Relaxed structures from a DFT study of Mg in place of Ti paired with a vacancy of O at the 180° domain wall on (100) in tetragonal PbTiO3

They can include metastable forms and reference structures, such as a clean host or a free molecule. Learned potentials proposed many of the starting structures, and made any amorphous part.

The defect with the wall at one place (MgO107Pb36Ti35), relaxed in r2SCAN+rVV10:
179
Lattice="8.2658 0 0 0 7.8106 0 0.0004 0.0001 35.1343" pbc="T T T"
Pb 4.102 0.195 0.001
Pb 8.238 0.194 0
O 2.035 1.876 0.001
O 6.168 1.861 0.001
Pb 4.094 4.099 0.007
Pb 8.235 4.099 0.003
O 2.036 5.756 0.002
O 6.167 5.772 0.002
O 0.074 1.917 1.924
O 4.207 1.918 1.923
Ti 1.885 2.005 1.947
Ti 6.019 2.005 1.946
O 0.074 5.822 1.922
O 4.207 5.822 1.923
Ti 1.885 5.91 1.947
Ti 6.018 5.91 1.947
O 2.146 3.877 1.975
O 6.28 3.876 1.964
O 2.146 7.782 1.957
O 6.277 7.782 1.97
Pb 3.765 0.03 3.907
Pb 7.898 0.031 3.906
O 2.184 1.915 3.908
O 6.318 1.924 3.908
Pb 3.765 3.936 3.907
Pb 7.898 3.935 3.907
O 2.185 5.834 3.908
O 6.318 5.825 3.908
O 0.092 1.931 5.859
O 4.225 1.931 5.859
Ti 1.864 1.956 5.859
Ti 5.997 1.956 5.86
O 2.188 3.888 5.852
O 6.321 3.888 5.861
O 0.092 5.835 5.86
O 4.225 5.835 5.859
Ti 1.863 5.86 5.861
Ti 5.997 5.861 5.859
O 2.187 7.793 5.867
O 6.32 7.793 5.857
Pb 3.764 0.03 7.811
Pb 7.898 0.03 7.811
O 2.185 1.933 7.812
O 6.317 1.92 7.811
Pb 3.764 3.937 7.812
Pb 7.897 3.937 7.813
O 2.185 5.816 7.81
O 6.317 5.829 7.81
O 6.274 3.877 9.747
O 2.148 7.783 9.734
O 0.074 1.915 9.798
O 4.206 1.914 9.798
Ti 1.885 2.004 9.773
Ti 6.017 2.007 9.773
O 2.146 3.876 9.771
O 0.073 5.824 9.793
O 4.207 5.826 9.796
Ti 1.884 5.912 9.777
Ti 6.019 5.909 9.771
O 6.284 7.782 9.754
Pb 4.08 0.195 11.707
Pb 8.214 0.197 11.703
O 2.039 1.833 11.718
O 6.173 1.863 11.717
Pb 4.093 4.103 11.718
Pb 8.243 4.106 11.73
O 2.034 5.798 11.716
O 6.171 5.769 11.715
O 3.994 1.919 13.645
O 8.131 1.917 13.643
O 1.921 3.875 13.633
O 4 5.815 13.633
O 8.126 5.818 13.644
Ti 2.181 2.01 13.666
Ti 6.316 2.01 13.662
O 6.054 3.874 13.68
Ti 2.188 5.907 13.677
Ti 6.31 5.915 13.654
O 1.936 7.782 13.726
O 6.057 7.782 13.683
Pb 0.307 0.047 15.591
Pb 4.424 0.063 15.616
O 6.009 1.921 15.626
O 1.892 1.977 15.634
Pb 0.309 3.949 15.63
Pb 4.423 3.937 15.62
O 1.904 5.762 15.616
O 6.005 5.818 15.613
Ti 6.297 5.887 17.541
O 1.868 7.793 17.468
O 3.976 1.907 17.589
O 8.108 1.927 17.593
Ti 2.204 1.965 17.603
Ti 6.322 1.992 17.585
O 6.022 3.882 17.569
O 4.013 5.84 17.594
O 8.101 5.814 17.559
Ti 2.232 5.887 17.604
O 6.043 7.789 17.57
O 1.898 3.876 17.671
Pb 0.164 0.028 19.347
O 6.059 1.898 19.54
Pb 0.202 4.152 19.484
O 6.111 5.791 19.504
O 1.874 5.97 19.481
Pb 4.383 0.095 19.58
O 1.92 1.679 19.576
Pb 4.429 4.05 19.623
O 6.078 0.001 21.473
O 3.902 1.776 21.472
O 8.235 1.781 21.47
Ti 6.443 1.955 21.471
Ti 2.103 2.103 21.472
O 1.943 3.845 21.471
O 6.126 3.836 21.473
Mg 2.173 5.769 21.472
O 4.182 5.821 21.469
Ti 6.29 5.934 21.472
O 8.14 5.891 21.473
Pb 4.432 4.041 23.323
Pb 4.385 0.089 23.367
O 1.917 1.685 23.367
O 6.058 1.901 23.404
O 6.106 5.793 23.44
Pb 0.206 4.143 23.463
O 1.876 5.97 23.463
Pb 0.166 0.021 23.596
O 3.975 1.911 25.349
O 8.107 1.932 25.348
Ti 2.205 1.956 25.341
O 1.897 3.878 25.28
O 4.011 5.844 25.349
Ti 2.233 5.88 25.34
Ti 6.324 1.983 25.358
O 6.021 3.883 25.377
O 8.099 5.819 25.378
Ti 6.297 5.877 25.402
O 6.042 7.791 25.375
O 1.867 7.795 25.472
Pb 4.43 0.026 27.33
O 6.006 1.932 27.322
O 1.893 1.98 27.313
Pb 0.316 3.915 27.319
Pb 4.426 3.9 27.328
O 1.894 5.785 27.331
O 6.004 5.832 27.334
Pb 0.311 0.005 27.351
O 1.886 7.795 29.248
O 3.976 1.934 29.276
O 8.112 1.936 29.276
Ti 2.204 1.956 29.274
Ti 6.34 1.953 29.278
O 1.883 3.887 29.308
O 6.01 3.887 29.276
Ti 2.21 5.85 29.269
O 3.98 5.835 29.289
O 8.105 5.835 29.281
Ti 6.333 5.855 29.288
O 6.013 7.795 29.277
Pb 0.307 0.024 31.234
Pb 4.436 0.03 31.233
O 1.888 1.904 31.227
O 6.019 1.924 31.227
Pb 0.304 3.937 31.231
Pb 4.435 3.931 31.234
O 1.88 5.846 31.231
O 6.019 5.826 31.232
O 3.996 1.915 33.213
O 8.13 1.916 33.214
Ti 2.184 2.003 33.189
Ti 6.318 2.005 33.192
O 1.927 3.877 33.157
O 6.057 3.876 33.172
O 3.996 5.824 33.214
O 8.128 5.824 33.218
Ti 2.184 5.91 33.189
Ti 6.316 5.91 33.196
O 1.921 7.782 33.186
O 6.057 7.782 33.168

The defect with the wall at one place (MgO107Pb36Ti35), relaxed in r2SCAN+rVV10:
179
Lattice="8.2658 0 0 0 7.8106 0 0.0004 0.0001 35.1343" pbc="T T T"
O 2.032 1.833 0.007
O 6.165 1.862 0.007
Pb 4.098 4.105 0.018
Pb 8.251 4.102 0.004
O 2.037 5.797 0.005
O 6.166 5.768 0.004
O 0.079 1.918 1.935
O 4.208 1.917 1.933
O 2.151 3.874 1.924
O 0.073 5.814 1.923
O 4.213 5.817 1.933
Ti 6.029 5.914 1.943
Ti 1.892 2.009 1.955
Ti 6.023 2.009 1.951
O 6.283 3.873 1.97
Ti 1.885 5.906 1.966
O 2.137 7.781 2.016
O 6.282 7.781 1.974
Pb 3.766 0.046 3.88
Pb 7.916 0.062 3.903
O 6.33 1.92 3.916
O 2.181 1.976 3.924
Pb 3.764 3.949 3.918
Pb 7.917 3.936 3.907
O 2.169 5.761 3.906
O 6.334 5.817 3.903
O 4.238 5.813 5.848
Ti 6.043 5.886 5.83
O 2.205 7.792 5.758
O 0.097 1.906 5.879
O 4.231 1.927 5.882
Ti 1.87 1.964 5.892
Ti 6.017 1.991 5.873
O 6.318 3.881 5.86
O 0.061 5.839 5.884
Ti 1.842 5.886 5.893
O 6.296 7.788 5.861
O 2.175 3.876 5.96
Pb 3.909 0.028 7.636
O 6.282 1.898 7.83
Pb 3.871 4.152 7.774
O 6.229 5.79 7.794
O 2.2 5.969 7.77
Pb 7.958 0.095 7.867
O 2.154 1.679 7.865
Pb 7.91 4.047 7.909
O 6.261 0 9.763
O 0.172 1.773 9.762
O 4.104 1.781 9.76
Ti 5.897 1.954 9.76
Ti 1.971 2.102 9.761
O 2.129 3.844 9.761
O 6.215 3.834 9.763
Mg 1.899 5.768 9.761
O 8.157 5.821 9.761
O 4.2 5.888 9.764
Ti 6.052 5.935 9.76
Pb 7.909 4.041 11.61
Pb 7.956 0.088 11.655
O 2.156 1.684 11.657
O 6.282 1.9 11.694
Pb 3.87 4.146 11.748
O 6.233 5.792 11.73
O 2.198 5.969 11.752
Pb 3.909 0.021 11.885
O 0.1 1.91 13.639
O 4.233 1.931 13.637
Ti 1.869 1.956 13.628
Ti 6.016 1.983 13.646
O 2.177 3.878 13.57
O 0.063 5.843 13.639
Ti 1.842 5.879 13.629
O 6.319 3.882 13.667
O 4.241 5.818 13.668
Ti 6.043 5.876 13.69
O 6.298 7.79 13.665
O 2.207 7.794 13.761
Pb 3.764 0.006 15.639
Pb 7.911 0.026 15.617
O 6.335 1.931 15.611
O 2.182 1.979 15.603
Pb 3.759 3.915 15.606
Pb 7.915 3.9 15.615
O 2.18 5.784 15.62
O 6.337 5.831 15.624
O 2.19 7.794 17.538
O 0.1 1.933 17.566
O 4.23 1.936 17.565
Ti 1.872 1.956 17.562
Ti 6.001 1.952 17.566
O 2.192 3.887 17.598
O 6.331 3.886 17.566
O 0.096 5.835 17.579
Ti 1.865 5.849 17.558
O 4.236 5.834 17.57
Ti 6.008 5.854 17.577
O 6.328 7.794 17.567
Pb 3.769 0.024 19.521
Pb 7.905 0.029 19.52
O 2.188 1.904 19.517
O 6.323 1.923 19.517
Pb 3.771 3.937 19.519
Pb 7.907 3.931 19.521
O 2.196 5.846 19.52
O 6.323 5.826 19.521
O 2.15 3.876 21.446
O 0.08 1.915 21.502
O 4.213 1.916 21.504
Ti 1.892 2.003 21.477
Ti 6.024 2.005 21.48
O 6.285 3.876 21.462
O 0.081 5.824 21.503
O 4.214 5.823 21.507
Ti 1.892 5.91 21.477
Ti 6.026 5.909 21.484
O 2.155 7.782 21.476
O 6.285 7.781 21.458
Pb 4.103 0.194 23.422
Pb 8.238 0.195 23.423
O 2.041 1.876 23.425
O 6.174 1.86 23.425
Pb 4.106 4.099 23.425
Pb 8.246 4.099 23.428
O 2.041 5.756 23.426
O 6.176 5.772 23.426
O 4.002 1.917 25.347
O 8.134 1.918 25.347
O 4.002 5.822 25.346
O 8.135 5.821 25.347
Ti 2.19 2.004 25.369
Ti 6.323 2.004 25.369
O 1.93 3.876 25.399
O 6.062 3.876 25.388
Ti 2.19 5.91 25.37
Ti 6.323 5.91 25.37
O 1.93 7.782 25.382
O 6.064 7.781 25.394
Pb 0.31 0.029 27.329
Pb 4.443 0.031 27.328
O 1.891 1.915 27.332
O 6.023 1.923 27.332
Pb 0.31 3.936 27.329
Pb 4.443 3.934 27.329
O 1.89 5.834 27.332
O 6.023 5.825 27.332
O 3.982 1.931 29.283
O 8.116 1.931 29.283
Ti 2.211 1.956 29.282
Ti 6.344 1.955 29.283
O 1.886 3.887 29.276
O 6.02 3.887 29.286
O 3.983 5.835 29.284
O 8.115 5.835 29.283
Ti 2.211 5.86 29.284
Ti 6.343 5.86 29.282
O 1.887 7.793 29.291
O 6.02 7.792 29.281
Pb 0.31 0.029 31.234
Pb 4.443 0.029 31.234
O 1.889 1.933 31.236
O 6.022 1.919 31.235
Pb 0.31 3.936 31.234
Pb 4.443 3.936 31.235
O 1.889 5.816 31.234
O 6.023 5.829 31.234
O 3.999 1.914 33.223
O 8.133 1.914 33.223
Ti 2.189 2.003 33.196
Ti 6.322 2.006 33.197
O 1.927 3.876 33.195
O 6.065 3.876 33.171
O 4.001 5.825 33.217
O 8.132 5.826 33.221
Ti 2.19 5.911 33.2
Ti 6.321 5.909 33.195
O 1.925 7.783 33.159
O 6.055 7.781 33.178
Pb 4.128 0.196 35.125
Pb 8.263 0.194 35.128

The defect with the wall at one place (MgO107Pb36Ti35), relaxed in r2SCAN+rVV10:
179
Lattice="8.2658 0 0 0 7.8106 0 0.0004 0.0001 35.1343" pbc="T T T"
Pb 4.101 0.194 0.004
Pb 8.234 0.194 0.005
O 2.039 1.855 0.003
O 6.173 1.865 0.002
Pb 4.097 4.099 0.007
Pb 8.234 4.099 0.005
O 2.039 5.778 0.003
O 6.172 5.768 0.002
O 0.078 1.918 1.924
O 4.21 1.918 1.922
Ti 1.889 2.005 1.949
Ti 6.021 2.005 1.949
O 0.077 5.822 1.923
O 4.21 5.822 1.923
Ti 1.888 5.91 1.949
Ti 6.022 5.91 1.948
O 2.151 3.877 1.956
O 6.282 3.877 1.968
O 2.148 7.782 1.977
O 6.282 7.782 1.964
Pb 3.768 0.03 3.909
Pb 7.901 0.03 3.909
O 2.19 1.935 3.909
O 6.319 1.921 3.908
Pb 3.767 3.935 3.909
Pb 7.901 3.934 3.909
O 2.187 5.815 3.909
O 6.321 5.829 3.908
O 2.193 7.794 5.84
O 0.095 1.93 5.854
O 4.229 1.929 5.864
Ti 1.865 1.952 5.863
Ti 6.001 1.955 5.863
O 2.189 3.888 5.879
O 6.323 3.888 5.857
O 0.095 5.838 5.857
O 4.229 5.84 5.857
Ti 1.866 5.862 5.864
Ti 6.001 5.859 5.859
O 6.325 7.793 5.861
Pb 3.766 0.024 7.808
Pb 7.894 0.024 7.812
O 2.18 1.89 7.814
O 6.328 1.924 7.811
Pb 3.766 3.932 7.806
Pb 7.897 3.929 7.819
O 6.322 5.829 7.808
O 2.19 5.864 7.812
O 2.171 3.879 9.694
O 6.292 3.879 9.743
O 6.3 7.783 9.744
O 0.085 1.921 9.811
O 4.212 1.921 9.789
Ti 1.886 2.002 9.78
Ti 6.013 2.003 9.781
O 0.084 5.82 9.802
O 4.21 5.825 9.797
Ti 1.886 5.899 9.785
Ti 6.009 5.899 9.769
O 2.164 7.787 9.823
Pb 3.964 0.193 11.71
Pb 8.121 0.192 11.687
O 6.199 1.862 11.717
O 2.116 1.977 11.726
Pb 3.952 4.063 11.694
Pb 8.174 4.121 11.734
O 2.079 5.665 11.707
O 6.218 5.78 11.702
O 1.958 7.776 13.522
O 8.136 5.787 13.649
Ti 6.238 5.942 13.629
O 4.02 1.883 13.697
O 8.144 1.883 13.672
Ti 2.181 2.023 13.71
Ti 6.282 2.05 13.665
O 6.116 3.865 13.67
O 4.051 5.813 13.663
Ti 2.199 5.95 13.717
O 6.122 7.77 13.671
O 1.978 3.854 13.798
Pb 0.097 0.114 15.433
O 6.094 1.863 15.636
Pb 0.122 4.232 15.568
O 6.138 5.765 15.601
O 1.906 5.965 15.577
Pb 4.33 0.19 15.667
O 1.944 1.64 15.668
Pb 4.371 4.131 15.726
O 4.182 5.791 17.544
O 3.904 1.764 17.554
O 8.242 1.774 17.553
Ti 6.44 1.969 17.561
Ti 2.091 2.106 17.566
O 1.96 3.843 17.572
O 6.133 3.824 17.574
Mg 2.156 5.774 17.567
O 8.139 5.871 17.562
Ti 6.275 5.955 17.566
O 6.08 7.806 17.582
Pb 4.429 4.039 19.419
Pb 4.381 0.111 19.477
O 1.92 1.683 19.457
O 6.053 1.897 19.502
Pb 0.193 4.158 19.545
O 6.1 5.786 19.533
O 1.873 5.973 19.555
Pb 0.163 0.028 19.69
O 3.971 1.909 21.439
O 8.108 1.931 21.44
Ti 2.199 1.96 21.436
O 1.897 3.88 21.374
O 4.009 5.845 21.443
Ti 2.23 5.88 21.432
Ti 6.325 1.985 21.454
O 6.02 3.882 21.474
O 8.095 5.821 21.468
Ti 6.293 5.877 21.494
O 6.037 7.79 21.468
O 1.863 7.796 21.564
Pb 4.426 0.021 23.427
O 6.004 1.932 23.415
O 1.893 1.982 23.406
Pb 0.313 3.913 23.413
Pb 4.423 3.896 23.424
O 1.89 5.789 23.423
O 6.002 5.835 23.428
Pb 0.309 7.809 23.445
O 1.885 7.797 25.343
Ti 2.202 1.948 25.367
O 3.973 1.938 25.366
Ti 6.339 1.944 25.371
O 8.11 1.94 25.364
O 1.881 3.889 25.4
O 6.009 3.888 25.37
Ti 2.209 5.841 25.363
O 3.977 5.839 25.377
Ti 6.332 5.846 25.381
O 8.103 5.838 25.37
O 6.012 7.796 25.373
O 1.884 1.92 27.323
O 6.016 1.936 27.323
Pb 0.304 3.9 27.326
Pb 4.434 3.895 27.329
O 6.015 5.839 27.327
O 1.879 5.856 27.326
Pb 0.307 7.799 27.331
Pb 4.435 7.804 27.328
Ti 2.206 1.946 29.28
O 3.976 1.933 29.282
Ti 6.34 1.947 29.281
O 8.11 1.932 29.283
O 1.883 3.889 29.267
O 6.016 3.889 29.278
O 3.977 5.84 29.282
O 8.109 5.841 29.285
Ti 2.206 5.853 29.279
Ti 6.338 5.852 29.285
O 1.881 7.794 29.286
O 6.015 7.794 29.275
Pb 0.306 0.025 31.234
Pb 4.438 0.026 31.234
O 1.887 1.931 31.23
O 6.019 1.922 31.229
Pb 0.306 3.931 31.234
Pb 4.438 3.93 31.235
O 1.887 5.822 31.23
O 6.018 5.83 31.23
O 3.998 1.917 33.215
O 8.132 1.917 33.215
Ti 2.186 2.004 33.193
Ti 6.32 2.005 33.194
O 1.927 3.877 33.179
O 6.061 3.876 33.168
O 3.998 5.823 33.214
O 8.131 5.823 33.215
Ti 2.187 5.91 33.193
Ti 6.319 5.909 33.194
O 1.928 7.782 33.163
O 6.059 7.782 33.172

The defect with the wall at one place (MgO107Pb36Ti35), relaxed in r2SCAN+rVV10:
179
Lattice="8.2658 0 0 0 7.8106 0 0.0004 0.0001 35.1343" pbc="T T T"
Pb 4.101 0.195 0.009
Pb 8.237 0.195 0.007
O 2.044 1.862 0
O 6.178 1.868 0.001
Pb 4.098 4.1 0.011
Pb 8.239 4.1 0.006
O 2.045 5.777 0
O 6.178 5.772 0.001
O 0.082 1.921 1.92
O 4.215 1.922 1.918
Ti 1.894 2.007 1.948
Ti 6.027 2.008 1.947
O 0.082 5.826 1.92
O 4.216 5.826 1.919
Ti 1.893 5.912 1.95
Ti 6.028 5.913 1.946
O 2.156 3.88 1.955
O 6.287 3.88 1.965
O 2.154 7.786 1.966
O 6.288 7.785 1.962
Pb 3.774 0.028 3.91
Pb 7.909 0.03 3.91
O 2.194 1.933 3.903
O 6.326 1.925 3.906
Pb 3.773 3.934 3.911
Pb 7.909 3.933 3.91
O 2.193 5.825 3.903
O 6.327 5.833 3.905
O 4.236 5.843 5.847
O 2.197 7.797 5.843
O 0.101 1.935 5.85
Ti 1.873 1.95 5.86
O 4.235 1.935 5.851
Ti 6.005 1.951 5.858
O 2.194 3.891 5.862
O 6.33 3.891 5.856
O 0.101 5.842 5.852
Ti 1.872 5.857 5.862
Ti 6.007 5.856 5.852
O 6.331 7.797 5.858
Pb 7.91 0 7.811
O 2.19 1.919 7.807
O 6.331 1.937 7.811
Pb 3.772 3.906 7.815
Pb 7.912 3.902 7.813
O 6.33 5.841 7.807
O 2.2 5.857 7.803
Pb 3.769 7.805 7.813
O 2.193 3.888 9.723
O 0.103 1.938 9.777
O 4.231 1.941 9.76
Ti 1.876 1.955 9.771
Ti 6.001 1.952 9.765
O 6.336 3.89 9.76
O 0.1 5.838 9.764
Ti 1.874 5.849 9.782
O 4.239 5.837 9.755
Ti 6.007 5.854 9.751
O 2.191 7.798 9.784
O 6.332 7.798 9.761
Pb 3.757 0.026 11.714
Pb 7.93 0.037 11.694
O 6.323 1.932 11.719
O 2.187 1.977 11.721
Pb 3.754 3.928 11.736
Pb 7.933 3.929 11.707
O 2.193 5.777 11.696
O 6.337 5.827 11.707
O 2.157 7.792 13.541
Ti 6.019 5.904 13.625
O 0.085 1.899 13.692
O 4.218 1.912 13.713
Ti 1.885 1.995 13.71
Ti 6.013 2.014 13.669
O 2.144 3.859 13.74
O 6.318 3.885 13.661
O 0.086 5.838 13.725
O 4.221 5.817 13.653
Ti 1.915 5.923 13.734
O 6.31 7.786 13.652
Pb 8.072 0.128 15.491
Pb 4.058 0.217 15.618
O 6.247 1.85 15.622
Pb 8.069 4.173 15.595
O 6.215 5.769 15.591
O 2.163 5.95 15.584
O 2.004 1.633 15.681
Pb 4.072 4.256 15.71
O 8.144 5.826 17.547
O 3.905 1.708 17.56
O 8.236 1.824 17.589
Ti 6.405 1.99 17.574
Ti 2.073 2.11 17.574
O 2.044 3.843 17.584
O 6.141 3.822 17.565
Mg 2.063 5.785 17.577
O 4.19 5.822 17.553
Ti 6.214 5.975 17.579
O 6.133 7.803 17.592
Pb 4.335 0.152 19.486
O 1.937 1.665 19.464
O 6.025 1.907 19.512
Pb 4.408 4.047 19.455
Pb 0.133 4.197 19.532
O 6.113 5.763 19.535
O 1.86 5.982 19.562
Pb 0.144 0.057 19.695
O 3.963 1.912 21.441
O 8.1 1.931 21.434
Ti 2.185 1.975 21.444
O 1.895 3.881 21.379
O 4.001 5.84 21.436
Ti 2.217 5.887 21.432
Ti 6.314 1.994 21.466
O 6.008 3.883 21.482
O 8.085 5.822 21.476
Ti 6.281 5.894 21.505
O 6.034 7.792 21.471
O 1.856 7.798 21.574
Pb 4.413 0.03 23.44
O 5.997 1.932 23.419
O 1.883 1.985 23.409
Pb 0.305 3.925 23.416
Pb 4.412 3.906 23.435
O 1.884 5.789 23.427
O 5.992 5.837 23.431
Pb 0.304 0.004 23.45
O 1.88 7.8 25.344
O 3.966 1.939 25.365
Ti 6.335 1.949 25.377
O 8.105 1.943 25.369
Ti 2.195 1.953 25.372
O 1.876 3.892 25.403
O 6.003 3.891 25.371
Ti 2.202 5.846 25.366
O 3.972 5.842 25.379
O 8.097 5.84 25.371
Ti 6.327 5.851 25.387
O 6.005 7.799 25.374
O 1.881 1.922 27.324
O 6.011 1.939 27.325
Pb 0.3 3.905 27.332
Pb 4.43 3.899 27.337
O 6.012 5.842 27.328
O 1.874 5.859 27.327
Pb 0.303 7.803 27.337
Pb 4.43 7.808 27.336
Ti 2.204 1.949 29.283
O 3.975 1.937 29.282
Ti 6.339 1.95 29.285
O 8.109 1.935 29.282
O 1.883 3.892 29.267
O 6.014 3.892 29.277
O 3.976 5.843 29.281
O 8.108 5.844 29.285
Ti 2.205 5.856 29.282
Ti 6.337 5.855 29.289
O 1.88 7.797 29.285
O 6.014 7.797 29.274
Pb 0.306 0.028 31.239
Pb 4.438 0.029 31.239
O 1.887 1.933 31.229
O 6.02 1.925 31.229
Pb 0.306 3.934 31.238
Pb 4.438 3.932 31.239
O 1.888 5.825 31.229
O 6.019 5.833 31.229
O 4.001 1.921 33.212
O 8.134 1.92 33.213
Ti 2.19 2.006 33.194
Ti 6.323 2.006 33.195
O 1.93 3.879 33.174
O 6.064 3.879 33.166
O 4.002 5.825 33.212
O 8.134 5.825 33.212
Ti 2.191 5.911 33.193
Ti 6.322 5.911 33.196
O 1.931 7.785 33.163
O 6.063 7.785 33.169

The defect with the wall at one place (MgO107Pb36Ti35), relaxed in r2SCAN+rVV10:
179
Lattice="8.2658 0 0 0 7.8106 0 0.0004 0.0001 35.1343" pbc="T T T"
O 2.023 1.862 0.005
O 6.155 1.868 0.005
O 2.023 5.778 0.005
O 6.155 5.772 0.005
O 0.069 1.92 1.929
O 4.201 1.92 1.928
Ti 1.88 2.005 1.943
Ti 6.013 2.006 1.942
O 0.068 5.824 1.929
O 4.202 5.825 1.928
Ti 1.88 5.911 1.944
Ti 6.014 5.911 1.941
O 2.14 3.879 1.967
O 6.271 3.879 1.975
O 2.138 7.784 1.978
O 6.272 7.784 1.972
Pb 3.766 0.027 3.895
Pb 7.9 0.029 3.894
O 2.184 1.932 3.911
O 6.317 1.925 3.911
Pb 3.765 3.933 3.895
Pb 7.9 3.932 3.894
O 2.184 5.825 3.911
O 6.318 5.832 3.911
Ti 6.002 5.855 5.848
O 0.098 1.936 5.859
Ti 1.869 1.949 5.853
O 4.23 1.935 5.858
Ti 6 1.95 5.851
O 2.19 3.891 5.875
O 6.324 3.891 5.864
O 0.097 5.843 5.86
O 4.231 5.844 5.855
Ti 1.868 5.856 5.855
O 2.193 7.797 5.856
O 6.325 7.797 5.867
O 2.193 1.922 7.816
O 6.329 1.939 7.816
Pb 3.774 3.904 7.803
Pb 7.911 3.899 7.798
O 6.328 5.842 7.812
O 2.2 5.859 7.813
Pb 3.771 7.803 7.798
Pb 7.91 7.808 7.799
O 2.2 3.892 9.738
Ti 6.015 5.851 9.749
O 0.11 1.94 9.775
O 4.237 1.944 9.771
Ti 6.007 1.949 9.758
Ti 1.881 1.954 9.764
O 6.339 3.892 9.77
O 0.104 5.843 9.762
Ti 1.873 5.847 9.77
O 4.244 5.84 9.769
O 2.195 7.8 9.798
O 6.337 7.8 9.768
Pb 3.773 0.004 11.686
Pb 7.93 0.031 11.694
O 6.346 1.932 11.722
O 2.194 1.986 11.731
Pb 3.772 3.926 11.717
Pb 7.932 3.907 11.7
O 2.194 5.789 11.713
O 6.351 5.837 11.709
Ti 6.064 5.896 13.631
O 2.224 7.798 13.567
O 0.116 1.912 13.7
O 4.245 1.933 13.706
Ti 1.894 1.976 13.692
Ti 6.03 1.995 13.669
O 6.339 3.883 13.661
O 0.078 5.842 13.704
O 4.261 5.821 13.664
Ti 1.861 5.889 13.705
O 6.309 7.793 13.671
O 2.183 3.882 13.764
Pb 3.936 0.055 15.442
Pb 8.011 0.153 15.65
O 6.322 1.909 15.629
Pb 3.942 4.195 15.601
O 6.234 5.765 15.605
O 2.221 5.983 15.577
O 2.144 1.667 15.676
Pb 7.938 4.043 15.677
O 6.211 7.804 17.549
O 0.175 1.708 17.58
O 4.11 1.827 17.55
Ti 5.941 1.991 17.562
Ti 2.006 2.11 17.563
O 2.034 3.844 17.556
O 6.208 3.823 17.578
Mg 2.017 5.785 17.56
O 4.203 5.826 17.595
O 8.157 5.827 17.59
Ti 6.132 5.975 17.555
Pb 0.005 4.255 19.423
Pb 0.02 0.214 19.516
O 2.077 1.632 19.459
O 6.1 1.85 19.519
Pb 4.278 4.174 19.538
O 6.131 5.768 19.55
Pb 4.277 0.127 19.644
O 1.92 5.951 19.554
O 3.995 1.898 21.449
O 8.128 1.911 21.428
Ti 2.195 1.994 21.426
O 1.935 3.859 21.401
O 3.993 5.837 21.416
Ti 2.165 5.922 21.402
Ti 6.333 2.014 21.468
O 6.029 3.884 21.481
O 8.125 5.818 21.486
Ti 6.328 5.903 21.512
O 6.035 7.785 21.489
O 1.924 7.792 21.599
Pb 0.321 0.026 23.42
Pb 4.414 0.037 23.44
O 6.021 1.931 23.421
O 1.892 1.976 23.419
Pb 0.325 3.927 23.397
Pb 4.412 3.929 23.427
O 1.886 5.777 23.443
O 6.007 5.827 23.433
O 3.974 1.937 25.364
O 8.111 1.941 25.381
Ti 2.201 1.955 25.365
Ti 6.342 1.952 25.371
O 1.884 3.887 25.418
O 6.007 3.89 25.381
Ti 2.203 5.849 25.355
O 3.977 5.838 25.377
O 8.104 5.836 25.386
Ti 6.336 5.853 25.385
O 1.885 7.798 25.357
O 6.011 7.797 25.381
Pb 4.431 0 27.323
O 1.885 1.919 27.333
O 6.011 1.937 27.329
Pb 0.303 3.906 27.32
Pb 4.429 3.903 27.321
O 6.011 5.841 27.333
O 1.876 5.857 27.337
Pb 0.306 7.806 27.32
Ti 2.201 1.95 29.277
O 3.973 1.935 29.29
O 8.105 1.935 29.29
Ti 6.335 1.951 29.278
O 1.879 3.891 29.279
O 6.01 3.892 29.286
O 3.973 5.842 29.289
O 8.103 5.843 29.294
Ti 2.202 5.857 29.274
Ti 6.333 5.856 29.284
O 1.877 7.797 29.299
O 6.009 7.797 29.283
Pb 0.298 0.029 31.223
Pb 4.429 0.03 31.223
O 1.878 1.933 31.237
O 6.012 1.925 31.234
Pb 0.299 3.934 31.222
Pb 4.429 3.934 31.223
O 1.878 5.825 31.237
O 6.011 5.833 31.235
O 3.988 1.922 33.22
O 8.121 1.923 33.223
Ti 2.177 2.008 33.188
Ti 6.31 2.009 33.19
O 1.914 3.88 33.186
O 6.048 3.88 33.176
O 3.989 5.827 33.221
O 8.12 5.827 33.222
Ti 2.177 5.913 33.187
Ti 6.309 5.913 33.191
O 1.916 7.786 33.175
O 6.048 7.786 33.179
Pb 4.104 0.195 35.125
Pb 8.24 0.195 35.123
Pb 4.102 4.1 35.126
Pb 8.243 4.1 35.122
